Relaxed crystal structures

Fe2GeO5 (P-1), relaxed in r2SCAN+U:
{"group": "P-1", "cell": {"a": 5.939, "b": 7.556, "c": 8.384, "alpha": 74.11, "beta": 90.43, "gamma": 78.92}, "sites": [["Fe", "2i", 0.0402, 0.3327, 0.2962], ["Fe", "2i", 0.1348, 0.905, 0.3827], ["Fe", "2i", 0.3308, 0.1131, 0.0795], ["Fe", "2i", 0.4503, 0.7049, 0.6984], ["Ge", "2i", 0.2101, 0.7035, 0.0626], ["Ge", "2i", 0.3163, 0.2889, 0.6662], ["O", "2i", 0.0337, 0.2948, 0.0566], ["O", "2i", 0.0706, 0.2827, 0.5522], ["O", "2i", 0.1378, 0.8775, 0.6301], ["O", "2i", 0.1632, 0.8949, 0.1497], ["O", "2i", 0.2614, 0.4982, 0.7281], ["O", "2i", 0.2591, 0.5014, 0.235], ["O", "2i", 0.3168, 0.1251, 0.3139], ["O", "2i", 0.3733, 0.1047, 0.8519], ["O", "2i", 0.4419, 0.7148, 0.9345], ["O", "2i", 0.4465, 0.7281, 0.4558]]}

Fe2GeO5 (P-1), relaxed in r2SCANh:
{"group": "P-1", "cell": {"a": 5.908, "b": 7.533, "c": 8.351, "alpha": 74.11, "beta": 90.35, "gamma": 78.9}, "sites": [["Fe", "2i", 0.0404, 0.3326, 0.2964], ["Fe", "2i", 0.1346, 0.9055, 0.3827], ["Fe", "2i", 0.3312, 0.1127, 0.08], ["Fe", "2i", 0.4498, 0.7067, 0.6979], ["Ge", "2i", 0.2096, 0.7034, 0.0628], ["Ge", "2i", 0.3159, 0.2892, 0.6663], ["O", "2i", 0.0344, 0.2939, 0.0568], ["O", "2i", 0.0706, 0.2818, 0.5523], ["O", "2i", 0.1376, 0.8777, 0.6303], ["O", "2i", 0.1639, 0.8941, 0.1508], ["O", "2i", 0.2609, 0.4991, 0.727], ["O", "2i", 0.2589, 0.5006, 0.2346], ["O", "2i", 0.3172, 0.125, 0.314], ["O", "2i", 0.373, 0.1057, 0.8526], ["O", "2i", 0.441, 0.7157, 0.9338], ["O", "2i", 0.4467, 0.7291, 0.4558]]}

NaFe3O5 (Cmcm), relaxed in r2SCAN+U:
{"group": "Cmcm", "cell": {"a": 2.934, "b": 9.869, "c": 12.965}, "sites": [["Na", "4c", 0, 0.5127, 0.25], ["Fe", "4a", 0, 0, 0], ["Fe", "8f", 0, 0.2611, 0.1185], ["O", "4c", 0, 0.1917, 0.25], ["O", "8f", 0, 0.3648, 0.5511], ["O", "8f", 0, 0.1049, 0.6272]]}
